Relaxed surfaces of CsSe6Sc4 (Pmm2)

Miller indices refer to the conventional cell with roughly a = 7.8 Å, b = 11.8 Å, c = 6.7 Å. A slab's termination, or an adsorbate's site, needn't be the most stable one. Unless it was free, the lattice is the bulk crystal's, which may come from another functional.

A (010) slab (4 Cs, 16 Sc and 24 Se atoms), relaxed in r2SCAN:
44
Lattice="6.7234 0 0 0 7.7658 0 0 0 40.3496" pbc="T T F"
Cs 2.24 3.883 8.5
Se 4.489 0 11.027
Se 1.123 1.939 11.061
Se 4.494 3.883 11.056
Se 1.123 5.827 11.061
Sc 2.271 0 12.433
Sc 5.598 1.924 12.432
Sc 5.598 5.842 12.432
Sc 2.245 3.883 12.504
Se 0.013 0 14.181
Se 3.37 1.932 14.185
Se 6.717 3.883 14.182
Se 3.37 5.833 14.185
Sc 2.246 0 15.922
Sc 5.606 1.939 15.925
Sc 2.254 3.883 15.891
Sc 5.606 5.827 15.925
Se 4.474 0 17.314
Se 1.129 1.947 17.32
Se 4.499 3.883 17.302
Se 1.129 5.819 17.32
Cs 6.598 0 20.175
Cs 2.407 3.883 20.175
Se 4.474 0 23.036
Se 1.129 1.947 23.029
Se 4.499 3.883 23.048
Se 1.129 5.819 23.029
Sc 2.246 0 24.428
Sc 5.606 1.939 24.425
Sc 5.606 5.827 24.425
Sc 2.254 3.883 24.459
Se 0.013 0 26.169
Se 3.37 1.932 26.165
Se 6.717 3.883 26.167
Se 3.37 5.833 26.165
Sc 2.245 3.883 27.846
Sc 2.271 0 27.916
Sc 5.598 1.924 27.917
Sc 5.598 5.842 27.917
Se 4.489 0 29.322
Se 1.123 1.939 29.289
Se 4.494 3.883 29.294
Se 1.123 5.827 29.289
Cs 2.24 3.883 31.85

A (010) slab with Cs2 beyond the crystal's formula (6 Cs, 16 Sc and 24 Se atoms), relaxed in r2SCAN:
46
Lattice="7.7658 0 0 0 13.4469 0 0 0 28.3648" pbc="T T F"
Cs 3.883 10.908 8.415
Cs 0 0.177 8.474
Cs 3.883 4.58 8.457
Se 3.883 2.238 11.025
Se 0 8.953 11.022
Se 1.958 12.315 11.016
Se 5.808 12.315 11.016
Se 0 2.274 11.066
Se 1.935 5.599 11.077
Se 5.831 5.599 11.077
Se 3.883 8.926 11.087
Sc 1.954 1.123 12.448
Sc 5.812 1.123 12.448
Sc 1.914 7.843 12.45
Sc 5.851 7.843 12.45
Sc 0 11.172 12.428
Sc 0 4.489 12.478
Sc 3.883 4.472 12.508
Sc 3.883 11.191 12.508
Se 3.883 0.005 14.165
Se 1.932 3.352 14.19
Se 5.834 3.352 14.19
Se 0 6.712 14.213
Se 3.883 6.729 14.199
Se 1.932 10.076 14.174
Se 5.834 10.076 14.174
Se 0 13.435 14.152
Sc 1.914 1.12 15.915
Sc 5.851 1.12 15.915
Sc 0 4.449 15.937
Sc 3.883 4.467 15.857
Sc 1.954 7.846 15.917
Sc 5.812 7.846 15.917
Sc 0 11.212 15.887
Sc 3.883 11.196 15.857
Se 0 2.229 17.343
Se 3.883 2.202 17.278
Se 1.958 5.591 17.349
Se 5.808 5.591 17.349
Se 0 8.997 17.299
Se 3.883 8.962 17.34
Se 1.935 12.322 17.287
Se 5.831 12.322 17.287
Cs 3.883 4.185 19.949
Cs 0 6.901 19.891
Cs 3.883 11.304 19.908

A (010) slab with Sc8Se12 beyond the crystal's formula (6 Cs, 32 Sc and 48 Se atoms), relaxed in r2SCAN:
86
Lattice="7.7658 0 0 0 13.4469 0 0 0 40.3496" pbc="T T F"
Cs 0 13.434 8.438
Se 3.883 2.232 11.047
Se 1.94 5.606 11.043
Se 5.826 5.606 11.043
Se 0 8.981 11.047
Se 3.883 8.975 11.044
Se 0 2.251 11.067
Se 1.951 12.328 11.065
Se 5.814 12.328 11.065
Sc 1.957 1.133 12.434
Sc 5.808 1.133 12.434
Sc 0 4.516 12.396
Sc 3.883 4.491 12.376
Sc 1.944 7.849 12.376
Sc 5.822 7.849 12.376
Sc 0 11.191 12.434
Sc 3.883 11.182 12.43
Se 0 0.003 14.188
Se 3.883 -0.001 14.186
Se 1.938 3.37 14.176
Se 5.827 3.37 14.176
Se 0 6.73 14.176
Se 3.883 6.728 14.171
Se 1.94 10.088 14.18
Se 5.826 10.088 14.18
Sc 1.937 1.133 15.921
Sc 5.829 1.133 15.921
Sc 0 4.488 15.91
Sc 3.883 4.481 15.884
Sc 1.94 7.85 15.911
Sc 5.826 7.85 15.911
Sc 0 11.212 15.918
Sc 3.883 11.201 15.893
Se 3.883 2.239 17.297
Se 0 2.265 17.314
Se 1.948 5.605 17.31
Se 5.817 5.605 17.31
Se 0 8.979 17.305
Se 3.883 8.954 17.295
Se 1.948 12.329 17.319
Se 5.818 12.329 17.319
Cs 0 0.131 20.175
Cs 3.883 4.324 20.175
Cs 0 6.853 20.175
Cs 3.883 11.045 20.175
Se 0 2.265 23.035
Se 1.948 5.605 23.04
Se 5.817 5.605 23.04
Se 0 8.979 23.045
Se 1.948 12.329 23.031
Se 5.818 12.329 23.031
Se 3.883 2.239 23.053
Se 3.883 8.954 23.055
Sc 1.937 1.133 24.429
Sc 5.829 1.133 24.429
Sc 0 4.488 24.44
Sc 1.94 7.85 24.439
Sc 5.826 7.85 24.439
Sc 0 11.212 24.432
Sc 3.883 4.481 24.466
Sc 3.883 11.201 24.457
Se 0 0.003 26.162
Se 3.883 -0.001 26.164
Se 1.938 3.37 26.174
Se 5.827 3.37 26.174
Se 0 6.73 26.174
Se 3.883 6.728 26.179
Se 1.94 10.088 26.169
Se 5.826 10.088 26.169
Sc 1.957 1.133 27.915
Sc 5.808 1.133 27.915
Sc 0 11.191 27.916
Sc 3.883 11.182 27.92
Sc 0 4.516 27.954
Sc 3.883 4.491 27.974
Sc 1.944 7.849 27.973
Sc 5.822 7.849 27.973
Se 3.883 2.232 29.302
Se 0 2.251 29.283
Se 1.94 5.606 29.307
Se 5.826 5.606 29.307
Se 0 8.981 29.302
Se 3.883 8.975 29.305
Se 1.951 12.328 29.285
Se 5.814 12.328 29.285
Cs 0 13.434 31.912

A (010) slab with Cs2 beyond the crystal's formula (4 Cs, 8 Sc and 12 Se atoms), relaxed in r2SCAN:
24
Lattice="6.7234 0 0 0 7.7658 0 0 0 28.3648" pbc="T T F"
Cs 2.457 3.883 8.391
Cs 6.563 0 8.469
Se 1.12 1.954 11.035
Se 1.12 5.811 11.035
Se 4.445 0 11.058
Se 4.503 3.883 11.06
Sc 2.23 0 12.474
Sc 5.594 1.942 12.469
Sc 2.251 3.883 12.513
Sc 5.594 5.824 12.469
Se 6.719 0 14.182
Se 3.356 1.933 14.182
Se 6.72 3.883 14.182
Se 3.356 5.833 14.182
Sc 2.23 0 15.89
Sc 5.594 1.942 15.896
Sc 2.251 3.883 15.852
Sc 5.594 5.824 15.896
Se 4.445 0 17.307
Se 1.12 1.954 17.33
Se 4.503 3.883 17.304
Se 1.12 5.811 17.33
Cs 6.563 0 19.896
Cs 2.457 3.883 19.974
